Relaxed structures: amorphous Si0.7Lu0.3O1.13N0.48 on 4H-SiC

The learned potential PET-MAD made the insulator by melting and quenching. DFT then relaxed each cell, the stacks only partly.

A periodic stack with two interfaces, and hydrogen caps where the channel is cut (C120H24Lu12N22O53Si148), relaxed in r2SCAN:
379
Lattice="9.2284 5.328 0 -9.2284 5.328 0 0 0 44.6555" pbc="T T T"
Si -1.484 2.646 0.025
Si 1.545 2.642 0.033
Si -6.111 5.332 0.001
Si -3.013 5.328 0.022
Si 3.112 5.308 0.025
Si -1.483 7.972 0.036
Si 0.05 5.308 0.09
Si -4.606 7.992 0.074
C 6.182 7.078 0.543
C -7.662 4.43 0.562
C 1.57 4.423 0.642
C -4.563 4.471 0.649
C -6.137 7.092 0.63
C -3.041 7.106 0.632
C 0.084 7.118 0.591
C 3.147 7.1 0.615
C -1.509 9.76 0.554
C 0.024 1.764 0.705
C -1.505 4.421 0.66
C 4.635 4.432 0.686
Si 0.004 1.773 2.543
Si -4.604 4.448 2.521
Si -1.535 4.432 2.532
Si 1.542 4.435 2.527
Si 4.617 4.444 2.537
Si -6.154 7.098 2.52
Si -3.072 7.102 2.523
Si 0.024 7.114 2.501
Si 3.088 7.104 2.499
Si 6.152 7.094 2.485
Si -1.535 9.767 2.494
Si 1.541 9.76 2.483
C -1.538 0.888 3.142
C 1.538 0.888 3.142
C -6.152 3.552 3.142
C -3.076 3.552 3.142
C 0 3.552 3.142
C 3.076 3.552 3.142
C 6.152 3.552 3.142
C -4.614 6.216 3.142
C -1.538 6.216 3.142
C 1.538 6.216 3.142
C 4.614 6.216 3.142
C 0 8.88 3.142
Si -1.538 0.888 5.036
Si 1.538 0.888 5.036
Si -6.152 3.552 5.036
Si -3.076 3.552 5.036
Si 0 3.552 5.036
Si 3.076 3.552 5.036
Si 6.152 3.552 5.036
Si -4.614 6.216 5.036
Si -1.538 6.216 5.036
Si 1.538 6.216 5.036
Si 4.614 6.216 5.036
Si 0 8.88 5.036
C -3.076 1.776 5.666
C 0 1.776 5.666
C 3.076 1.776 5.666
C -7.69 4.44 5.666
C -4.614 4.44 5.666
C -1.538 4.44 5.666
C 1.538 4.44 5.666
C 4.614 4.44 5.666
C 7.69 4.44 5.666
C -3.076 7.104 5.666
C 0 7.104 5.666
C 3.076 7.104 5.666
Si -3.076 1.776 7.554
Si 0 1.776 7.554
Si 3.076 1.776 7.554
Si -7.69 4.44 7.554
Si -4.614 4.44 7.554
Si -1.538 4.44 7.554
Si 1.538 4.44 7.554
Si 4.614 4.44 7.554
Si 7.69 4.44 7.554
Si -3.076 7.104 7.554
Si 0 7.104 7.554
Si 3.076 7.104 7.554
C 0 0 8.178
C -4.614 2.664 8.178
C -1.538 2.664 8.178
C 1.538 2.664 8.178
C 4.614 2.664 8.178
C -6.152 5.328 8.178
C -3.076 5.328 8.178
C 0 5.328 8.178
C 3.076 5.328 8.178
C 6.152 5.328 8.178
C -1.538 7.992 8.178
C 1.538 7.992 8.178
Si 0 0 10.071
Si -4.614 2.664 10.071
Si -1.538 2.664 10.071
Si 1.538 2.664 10.071
Si 4.614 2.664 10.071
Si -6.152 5.328 10.071
Si -3.076 5.328 10.071
Si 0 5.328 10.071
Si 3.076 5.328 10.071
Si 6.152 5.328 10.071
Si -1.538 7.992 10.071
Si 1.538 7.992 10.071
C -3.076 1.776 10.702
C 0 1.776 10.702
C 3.076 1.776 10.702
C -7.69 4.44 10.702
C -4.614 4.44 10.702
C -1.538 4.44 10.702
C 1.538 4.44 10.702
C 4.614 4.44 10.702
C 7.69 4.44 10.702
C -3.076 7.104 10.702
C 0 7.104 10.702
C 3.076 7.104 10.702
H -3.076 1.776 11.772
H 0 1.776 11.772
H 3.076 1.776 11.772
H -7.69 4.44 11.772
H -4.614 4.44 11.772
H -1.538 4.44 11.772
H 1.538 4.44 11.772
H 4.614 4.44 11.772
H 7.69 4.44 11.772
H -3.076 7.104 11.772
H 0 7.104 11.772
H 3.076 7.104 11.772
H -3.076 1.776 15.632
H 0 1.776 15.632
H 3.076 1.776 15.632
H -7.69 4.44 15.632
H -4.614 4.44 15.632
H -1.538 4.44 15.632
H 1.538 4.44 15.632
H 4.614 4.44 15.632
H 7.69 4.44 15.632
H -3.076 7.104 15.632
H 0 7.104 15.632
H 3.076 7.104 15.632
C -3.076 1.776 16.702
C 0 1.776 16.702
C 3.076 1.776 16.702
C -7.69 4.44 16.702
C -4.614 4.44 16.702
C -1.538 4.44 16.702
C 1.538 4.44 16.702
C 4.614 4.44 16.702
C 7.69 4.44 16.702
C -3.076 7.104 16.702
C 0 7.104 16.702
C 3.076 7.104 16.702
Si 0 0 17.333
Si -4.614 2.664 17.333
Si -1.538 2.664 17.333
Si 1.538 2.664 17.333
Si 4.614 2.664 17.333
Si -6.152 5.328 17.333
Si -3.076 5.328 17.333
Si 0 5.328 17.333
Si 3.076 5.328 17.333
Si 6.152 5.328 17.333
Si -1.538 7.992 17.333
Si 1.538 7.992 17.333
C 0 0 19.227
C -4.614 2.664 19.227
C -1.538 2.664 19.227
C 1.538 2.664 19.227
C 4.614 2.664 19.227
C -6.152 5.328 19.227
C -3.076 5.328 19.227
C 0 5.328 19.227
C 3.076 5.328 19.227
C 6.152 5.328 19.227
C -1.538 7.992 19.227
C 1.538 7.992 19.227
Si -3.076 1.776 19.85
Si 0 1.776 19.85
Si 3.076 1.776 19.85
Si -7.69 4.44 19.85
Si -4.614 4.44 19.85
Si -1.538 4.44 19.85
Si 1.538 4.44 19.85
Si 4.614 4.44 19.85
Si 7.69 4.44 19.85
Si -3.076 7.104 19.85
Si 0 7.104 19.85
Si 3.076 7.104 19.85
C -3.076 1.776 21.738
C 0 1.776 21.738
C 3.076 1.776 21.738
C -7.69 4.44 21.738
C -4.614 4.44 21.738
C -1.538 4.44 21.738
C 1.538 4.44 21.738
C 4.614 4.44 21.738
C 7.69 4.44 21.738
C -3.076 7.104 21.738
C 0 7.104 21.738
C 3.076 7.104 21.738
Si -1.538 0.888 22.369
Si 1.538 0.888 22.369
Si -6.152 3.552 22.369
Si -3.076 3.552 22.369
Si 0 3.552 22.369
Si 3.076 3.552 22.369
Si 6.152 3.552 22.369
Si -4.614 6.216 22.369
Si -1.538 6.216 22.369
Si 1.538 6.216 22.369
Si 4.614 6.216 22.369
Si 0 8.88 22.369
C -1.538 0.888 24.262
C 1.538 0.888 24.262
C -6.152 3.552 24.262
C -3.076 3.552 24.262
C 0 3.552 24.262
C 3.076 3.552 24.262
C 6.152 3.552 24.262
C -4.614 6.216 24.262
C -1.538 6.216 24.262
C 1.538 6.216 24.262
C 4.614 6.216 24.262
C 0 8.88 24.262
Si 4.631 4.429 24.847
Si -0.004 1.779 24.939
Si 3.06 1.777 24.902
Si -7.698 4.445 24.913
Si -4.627 4.439 24.902
Si -1.537 4.438 24.867
Si 1.534 4.445 24.893
Si -3.076 7.105 24.859
Si -0.026 7.095 24.874
Si 3.063 7.108 24.861
Si 6.137 7.108 24.908
Si -1.525 9.771 24.928
C -1.566 4.435 26.728
C 4.66 4.408 26.696
C -3.109 7.102 26.723
C -0.109 7.074 26.745
C 2.998 7.107 26.722
C 3.021 1.8 26.799
C -4.661 4.457 26.822
C 1.54 4.485 26.808
C 6.072 7.122 26.827
C 1.506 9.773 26.796
C -0.033 1.816 26.86
C 7.705 4.455 26.859
Si 3.15 5.329 27.248
Si -3.097 5.339 27.302
Si -4.639 7.973 27.322
Si 1.411 7.98 27.316
Si -1.611 2.683 27.419
Si -0.045 5.311 27.414
Si 6.157 5.343 27.396
Si -1.614 7.996 27.418
Si 4.471 8.011 27.442
Si 1.518 2.745 27.492
Si -6.208 5.359 27.461
Si 0.019 0.043 27.608
O 3.668 5.324 28.797
O 0.953 7.863 28.87
O -2.908 5.374 28.958
O 6.306 5.437 29.041
O -4.509 7.887 28.963
O -1.833 2.934 29.06
O -1.884 7.974 29.105
N 3.974 8.02 29.134
N 1.602 2.869 29.249
N -0.174 5.061 29.175
N -6.283 5.463 29.195
N 0.214 0.214 29.286
Si -1.713 4.452 29.647
Si 1.539 1.147 29.854
Si 3.565 6.491 29.901
Si -3.252 7.801 29.948
Si -5.872 4.048 30.084
Si 1.14 4.396 30.144
Si 1.096 7.41 30.405
N 2.037 5.973 30.513
Si 6.11 5.515 30.615
O 5.661 3.888 30.958
N 2.147 8.629 31.005
O 4.732 6.279 31.054
O -4.749 4.414 31.204
O -2.116 4.602 31.211
N -3.531 6.94 31.428
O -0.118 7.491 31.449
N 1.463 1.121 31.556
O 7.318 5.817 31.583
Lu 0.149 9.936 31.582
N 0.719 3.891 31.705
Si -3.521 5.259 31.738
O 3.336 2.997 32.114
Si 4.916 2.952 32.241
Si 1.72 2.585 32.309
Lu 2.393 7.614 32.962
O -1.185 9.074 33.111
Si 0.476 4.441 33.391
O -3.566 5.087 33.354
O 1.446 9.471 33.468
O -3.118 2.387 33.687
O 5.383 3.529 33.664
Lu 6.888 5.356 33.721
N 1.149 5.987 33.741
Lu -0.826 7.134 33.735
O 1.3 3.03 33.858
Si -2.696 3.958 34.145
N -1.112 4.501 34.172
O 3.58 7.468 34.754
Si 0.713 9.868 34.851
N 8.544 5.537 35.018
Si 5.167 7.387 35.07
O 0.478 8.316 35.439
O 5.557 5.881 35.471
N -3.521 3.602 35.743
Lu 5.193 3.205 35.827
O -5.088 6.751 35.774
O -1.971 7.845 35.847
Lu 2.123 6.175 35.919
N -7.673 5.527 35.97
O 3.124 4.261 36.223
Si 0.011 0.983 36.341
O -0.167 2.563 36.627
Lu -1.158 4.429 36.598
Si -6.262 6.102 36.658
N 0.065 6.108 36.671
Si -0.532 7.696 36.679
Si -4.017 4.337 37.269
O 2.269 2.011 37.544
O -2.87 5.461 37.502
Si 2.855 3.547 37.635
N -5.542 4.986 37.812
O -0.45 0.495 37.886
O 2.564 6.822 37.912
O 4.39 3.283 38.179
N -0.227 8.322 38.199
O -3.625 3.238 38.436
O 1.808 4.179 38.648
Lu 0.354 2.528 38.914
O -0.832 4.325 38.864
Lu 0.682 6.159 38.936
Si -0.08 9.847 38.887
O -7.795 5.042 39.341
Lu 3.92 7.571 39.294
Si -6.193 5.247 39.488
Lu -2.67 5.049 39.641
O -3.303 7.122 39.699
Si -4.697 7.935 39.726
O -5.91 6.835 39.908
O -1.046 9.946 40.158
N -5.5 4.141 40.569
O 0.013 1.987 40.839
N 4.827 3.872 40.767
O 1.539 6.262 40.797
O -1.309 6.281 40.891
Lu -2.218 8.573 41.024
O 4.044 6.742 41.12
Si 2.65 6.491 41.913
Si -5.789 3.782 42.237
Si 4.514 4.287 42.343
Si 0.023 1.827 42.397
Si -1.322 6.119 42.467
N 2.168 7.973 42.794
O -0.022 0.281 43.008
O -4.49 3.083 43.026
O 5.962 4.96 42.958
O -6.052 5.208 43.024
N 3.177 5.202 42.959
O -2.708 5.439 43.025
O -1.439 7.725 43.003
O 1.357 2.528 43.069
O -1.291 2.588 43.053
O 4.547 2.809 43.112
O -0.037 5.394 43.098
Si 1.686 7.994 44.507
Si 0.035 0.029 44.638
Si -4.548 2.716 44.627
Si 6.144 5.27 44.598

A periodic stack with two interfaces, and hydrogen caps where the channel is cut (C120H24Lu12N22O53Si148), relaxed in r2SCAN:
379
Lattice="9.2284 5.328 0 -9.2284 5.328 0 0 0 45.5502" pbc="T T T"
Si 6.134 5.322 0.026
Si -4.632 7.976 0
Si 1.537 7.972 0.021
Si -0.034 5.338 0.069
Si -1.552 7.991 0.075
Si 3.025 5.323 0.153
C -7.7 4.46 0.501
C -0.01 1.782 0.599
C 3.043 1.786 0.6
C -4.62 4.416 0.567
C -1.569 4.42 0.581
C 4.597 4.427 0.604
C 7.678 4.436 0.641
C 6.117 7.101 0.631
C 1.488 4.438 0.669
C -3.096 7.104 0.67
C -0.005 7.109 0.666
C 3.054 7.103 0.722
Si 0.002 1.776 2.49
Si 3.066 1.776 2.491
Si -7.692 4.45 2.472
Si -4.612 4.435 2.487
Si -1.548 4.432 2.503
Si 1.524 4.436 2.537
Si 4.617 4.433 2.517
Si 7.69 4.44 2.519
Si -3.083 7.102 2.527
Si 0.004 7.103 2.535
Si 6.145 7.106 2.512
Si 3.074 7.107 2.556
C -1.538 0.888 3.142
C 1.538 0.888 3.142
C -6.152 3.552 3.142
C -3.076 3.552 3.142
C 0 3.552 3.142
C 3.076 3.552 3.142
C 6.152 3.552 3.142
C -4.614 6.216 3.142
C -1.538 6.216 3.142
C 1.538 6.216 3.142
C 4.614 6.216 3.142
C 0 8.88 3.142
Si -1.538 0.888 5.036
Si 1.538 0.888 5.036
Si -6.152 3.552 5.036
Si -3.076 3.552 5.036
Si 0 3.552 5.036
Si 3.076 3.552 5.036
Si 6.152 3.552 5.036
Si -4.614 6.216 5.036
Si -1.538 6.216 5.036
Si 1.538 6.216 5.036
Si 4.614 6.216 5.036
Si 0 8.88 5.036
C -3.076 1.776 5.666
C 0 1.776 5.666
C 3.076 1.776 5.666
C -7.69 4.44 5.666
C -4.614 4.44 5.666
C -1.538 4.44 5.666
C 1.538 4.44 5.666
C 4.614 4.44 5.666
C 7.69 4.44 5.666
C -3.076 7.104 5.666
C 0 7.104 5.666
C 3.076 7.104 5.666
Si -3.076 1.776 7.554
Si 0 1.776 7.554
Si 3.076 1.776 7.554
Si -7.69 4.44 7.554
Si -4.614 4.44 7.554
Si -1.538 4.44 7.554
Si 1.538 4.44 7.554
Si 4.614 4.44 7.554
Si 7.69 4.44 7.554
Si -3.076 7.104 7.554
Si 0 7.104 7.554
Si 3.076 7.104 7.554
C 0 0 8.178
C -4.614 2.664 8.178
C -1.538 2.664 8.178
C 1.538 2.664 8.178
C 4.614 2.664 8.178
C -6.152 5.328 8.178
C -3.076 5.328 8.178
C 0 5.328 8.178
C 3.076 5.328 8.178
C 6.152 5.328 8.178
C -1.538 7.992 8.178
C 1.538 7.992 8.178
Si 0 0 10.071
Si -4.614 2.664 10.071
Si -1.538 2.664 10.071
Si 1.538 2.664 10.071
Si 4.614 2.664 10.071
Si -6.152 5.328 10.071
Si -3.076 5.328 10.071
Si 0 5.328 10.071
Si 3.076 5.328 10.071
Si 6.152 5.328 10.071
Si -1.538 7.992 10.071
Si 1.538 7.992 10.071
C -3.076 1.776 10.702
C 0 1.776 10.702
C 3.076 1.776 10.702
C -7.69 4.44 10.702
C -4.614 4.44 10.702
C -1.538 4.44 10.702
C 1.538 4.44 10.702
C 4.614 4.44 10.702
C 7.69 4.44 10.702
C -3.076 7.104 10.702
C 0 7.104 10.702
C 3.076 7.104 10.702
H -3.076 1.776 11.772
H 0 1.776 11.772
H 3.076 1.776 11.772
H -7.69 4.44 11.772
H -4.614 4.44 11.772
H -1.538 4.44 11.772
H 1.538 4.44 11.772
H 4.614 4.44 11.772
H 7.69 4.44 11.772
H -3.076 7.104 11.772
H 0 7.104 11.772
H 3.076 7.104 11.772
H -3.076 1.776 15.632
H 0 1.776 15.632
H 3.076 1.776 15.632
H -7.69 4.44 15.632
H -4.614 4.44 15.632
H -1.538 4.44 15.632
H 1.538 4.44 15.632
H 4.614 4.44 15.632
H 7.69 4.44 15.632
H -3.076 7.104 15.632
H 0 7.104 15.632
H 3.076 7.104 15.632
C -3.076 1.776 16.702
C 0 1.776 16.702
C 3.076 1.776 16.702
C -7.69 4.44 16.702
C -4.614 4.44 16.702
C -1.538 4.44 16.702
C 1.538 4.44 16.702
C 4.614 4.44 16.702
C 7.69 4.44 16.702
C -3.076 7.104 16.702
C 0 7.104 16.702
C 3.076 7.104 16.702
Si 0 0 17.333
Si -4.614 2.664 17.333
Si -1.538 2.664 17.333
Si 1.538 2.664 17.333
Si 4.614 2.664 17.333
Si -6.152 5.328 17.333
Si -3.076 5.328 17.333
Si 0 5.328 17.333
Si 3.076 5.328 17.333
Si 6.152 5.328 17.333
Si -1.538 7.992 17.333
Si 1.538 7.992 17.333
C 0 0 19.227
C -4.614 2.664 19.227
C -1.538 2.664 19.227
C 1.538 2.664 19.227
C 4.614 2.664 19.227
C -6.152 5.328 19.227
C -3.076 5.328 19.227
C 0 5.328 19.227
C 3.076 5.328 19.227
C 6.152 5.328 19.227
C -1.538 7.992 19.227
C 1.538 7.992 19.227
Si -3.076 1.776 19.85
Si 0 1.776 19.85
Si 3.076 1.776 19.85
Si -7.69 4.44 19.85
Si -4.614 4.44 19.85
Si -1.538 4.44 19.85
Si 1.538 4.44 19.85
Si 4.614 4.44 19.85
Si 7.69 4.44 19.85
Si -3.076 7.104 19.85
Si 0 7.104 19.85
Si 3.076 7.104 19.85
C -3.076 1.776 21.738
C 0 1.776 21.738
C 3.076 1.776 21.738
C -7.69 4.44 21.738
C -4.614 4.44 21.738
C -1.538 4.44 21.738
C 1.538 4.44 21.738
C 4.614 4.44 21.738
C 7.69 4.44 21.738
C -3.076 7.104 21.738
C 0 7.104 21.738
C 3.076 7.104 21.738
Si -1.538 0.888 22.369
Si 1.538 0.888 22.369
Si -6.152 3.552 22.369
Si -3.076 3.552 22.369
Si 0 3.552 22.369
Si 3.076 3.552 22.369
Si 6.152 3.552 22.369
Si -4.614 6.216 22.369
Si -1.538 6.216 22.369
Si 1.538 6.216 22.369
Si 4.614 6.216 22.369
Si 0 8.88 22.369
C -1.538 0.888 24.262
C 1.538 0.888 24.262
C -6.152 3.552 24.262
C -3.076 3.552 24.262
C 0 3.552 24.262
C 3.076 3.552 24.262
C 6.152 3.552 24.262
C -4.614 6.216 24.262
C -1.538 6.216 24.262
C 1.538 6.216 24.262
C 4.614 6.216 24.262
C 0 8.88 24.262
Si 0.006 7.103 24.843
Si 0.005 1.776 24.916
Si -7.687 4.44 24.917
Si -4.622 4.439 24.899
Si -1.535 4.439 24.866
Si 1.547 4.44 24.888
Si 4.615 4.438 24.896
Si 7.694 4.442 24.862
Si -6.15 7.102 24.906
Si -3.083 7.102 24.881
Si 3.085 7.105 24.909
Si 6.155 7.1 24.89
C -1.523 4.441 26.742
C 0.028 7.093 26.689
C -1.512 9.767 26.712
C -3.055 1.766 26.779
C -7.674 4.436 26.841
C -4.62 4.436 26.798
C 4.629 4.442 26.772
C 1.558 4.454 26.784
C -6.136 7.102 26.778
C -3.075 7.099 26.771
C 0.025 1.785 26.857
C 3.107 7.108 26.851
Si -3.072 5.33 27.342
Si 0.008 5.337 27.29
Si -1.513 7.976 27.274
Si -4.567 2.667 27.405
Si -1.529 2.675 27.398
Si 1.596 2.686 27.442
Si 4.621 2.674 27.441
Si 3.113 5.308 27.438
Si 6.185 5.294 27.398
Si 1.538 7.976 27.405
Si 0.007 10.646 27.42
Si -6.145 5.353 27.506
O 4.596 2.692 29.049
O -1.697 2.87 29.045
O -3.071 5.135 28.983
O -0.006 5.524 28.988
O 1.357 7.769 29.044
N -1.326 8.024 28.977
O -4.304 2.685 29.128
O 1.727 2.847 29.058
N 6.328 5.158 29.101
O 3.155 5.292 29.095
O -6.152 5.451 29.123
O -0.185 10.536 29.075
Si -0.038 7.103 29.627
Si -1.513 9.648 29.576
Si -3.008 3.653 29.667
Lu 1.479 4.522 30.44
Lu 4.774 5.93 30.392
Lu -5.861 7.092 30.395
O -2.984 3.851 31.224
N -1.374 9.384 31.234
N -0.073 6.8 31.286
O 2.879 5.974 31.609
N 1.511 2.711 31.726
N -3.869 7.311 31.904
Si -0.357 8.277 32.105
Si -2.835 8.68 32.082
Lu 0.186 0.82 32.196
N 5.501 4.755 32.249
Lu -2.057 5.51 32.207
O 0.849 9.341 32.527
Si 3.215 6.724 32.983
N -1.67 1.36 33.082
O -1.641 7.955 33.119
O 4.856 6.973 33.211
O -0.955 4.109 33.302
O 2.869 8.279 33.252
Si 6.112 5.803 33.449
Si -4.407 6.865 33.51
O -6.012 6.901 33.588
Lu 2.058 3.321 33.69
N -3.495 5.439 33.887
Si -1.286 2.706 34.075
O 2.574 5.739 34.136
Si 1.652 9.184 34.139
O -8.477 5.323 34.48
Lu -4.373 3.441 34.63
O 0.69 7.918 34.557
N 0.344 2.566 34.88
N 6.079 5.135 34.996
N -3.843 7.641 35.012
O -6.367 4.259 35.227
N -2.368 2.856 35.407
Si -2.906 6.197 35.38
Si 0.479 1.074 35.706
Si 5.235 3.861 35.688
O 3.582 4.304 35.846
Si 3.027 5.886 35.765
N -1.223 6.208 35.752
Si 0.128 7.225 35.916
O 4.191 6.976 36.004
Lu -0.844 4.115 36.362
O -3.66 5.226 36.475
N 1.581 6.393 36.599
O 1.728 1.055 36.872
Lu 6.344 6.315 36.88
O -0.192 8.54 36.857
N -0.673 0.917 36.968
Lu -5.668 5.229 37.036
O 5.798 3.841 37.222
O 2.667 8.722 37.981
Si 2.134 7.07 38.141
Si 0.548 0.852 38.16
O -0.674 4.295 38.421
Si -0.182 8.707 38.473
Si 6.047 3.782 38.863
O 0.627 7.336 38.932
N 3.192 6.236 39.022
O -1.671 8.318 39.05
N 0.736 10.043 39.044
N 6.317 5.396 39.15
O 0.672 2.112 39.159
N -5.823 5.691 39.212
Si -6.769 4.327 39.442
O -4.261 8.073 39.513
Si -0.466 3.182 39.608
O -3.115 5.74 39.589
O -1.902 2.449 39.71
Lu -1.122 6.041 39.794
Si -4.488 6.464 39.98
Si 6.469 6.53 40.373
Si 3.442 6.977 40.501
O 2.846 8.592 40.565
O 0 4.099 40.847
O 5.049 7.127 40.866
O -4.695 6.486 41.614
O 7.39 6.119 41.681
N 2.638 6.292 41.815
O -1.185 6.501 41.763
Lu 1.311 4.554 42.512
Si -4.553 6.328 43.198
Si 7.546 6.176 43.27
Si -1.54 6.36 43.278
Si 2.962 6.934 43.312
N -3.041 5.609 43.759
O -1.643 2.384 43.884
O 1.475 2.947 43.869
O -0.231 5.443 43.926
O 6.273 5.396 43.945
O -5.803 5.481 43.856
O 8.905 5.455 43.861
O 4.31 7.691 43.906
O -4.612 7.817 43.911
O 1.705 7.8 43.949
O -1.475 7.821 44.001
O 2.864 5.438 44.08
Si -1.569 2.626 45.524
Si 1.51 2.699 45.464
Si -3.092 5.345 45.515
Si 9.18 5.347 45.492
Si -6.124 5.354 45.477
Si 4.56 7.938 45.534
